Relaxed crystal structures

TlMo2F7 (Fm-3m), relaxed in r2SCAN+U:
{"group": "Fm-3m", "cell": {"a": 8.282}, "sites": [["Tl", "4a", 0, 0, 0], ["F", "4b", 0.5, 0.5, 0.5], ["Mo", "8c", 0.25, 0.25, 0.25], ["F", "24d", 0, 0.25, 0.25]]}

TlMo2F7 (Fm-3m), relaxed in HSE06:
{"group": "Fm-3m", "cell": {"a": 8.249}, "sites": [["Tl", "4a", 0, 0, 0], ["F", "4b", 0.5, 0.5, 0.5], ["Mo", "8c", 0.25, 0.25, 0.25], ["F", "24d", 0, 0.25, 0.25]]}

CsTlMo2F6 (C2), relaxed in r2SCAN+U:
{"group": "C2", "cell": {"a": 10.558, "b": 6.982, "c": 6.652, "beta": 128.29}, "sites": [["Cs", "2a", 0, 0, 0], ["Tl", "2b", 0, 0.5333, 0.5], ["Mo", "4c", 0.2497, 0.997, 0.7434], ["F", "2a", 0, 0.4263, 0], ["F", "2b", 0, 0.0726, 0.5], ["F", "4c", 0.1985, 0.7689, 0.8891], ["F", "4c", 0.2021, 0.7062, 0.4281]]}

TlNb2MoF6 (R-3m), relaxed in r2SCAN+U:
{"group": "R-3m", "cell": {"a": 6.223, "c": 56.709}, "sites": [["Tl", "3a", 0, 0, 0], ["Tl", "3b", 0, 0, 0.5], ["Tl", "6c", 0, 0, 0.2472], ["Nb", "6c", 0, 0, 0.0657], ["Nb", "6c", 0, 0, 0.1884], ["Nb", "6c", 0, 0, 0.3102], ["Nb", "6c", 0, 0, 0.4353], ["Mo", "6c", 0, 0, 0.1167], ["Mo", "6c", 0, 0, 0.371], ["F", "9d", 0.5, 0, 0.5], ["F", "9e", 0.5, 0, 0], ["F", "18h", 0.1366, 0.8634, 0.5927], ["F", "18h", 0.1503, 0.8497, 0.4611], ["F", "18h", 0.155, 0.845, 0.959]]}

TlMoF6 (C2/m), relaxed in r2SCAN+U:
{"group": "C2/m", "cell": {"a": 6.727, "b": 7.622, "c": 5.298, "beta": 101.67}, "sites": [["Tl", "2a", 0, 0, 0], ["Mo", "2d", 0, 0.5, 0.5], ["F", "4i", 0.2469, 0, 0.5898], ["F", "8j", 0.0893, 0.3252, 0.7553]]}

TlNbF6 (Fm-3m), relaxed in r2SCAN+U:
{"group": "Fm-3m", "cell": {"a": 9.424}, "sites": [["Tl", "4a", 0, 0, 0], ["Nb", "4b", 0.5, 0.5, 0.5], ["F", "24e", 0.2978, 0, 0]]}

TlPd2MoF6 (Fm-3m), relaxed in r2SCAN+U:
{"group": "Fm-3m", "cell": {"a": 8.56}, "sites": [["Tl", "4a", 0, 0, 0], ["Mo", "4b", 0.5, 0.5, 0.5], ["Pd", "8c", 0.25, 0.25, 0.25], ["F", "24d", 0, 0.25, 0.25]]}
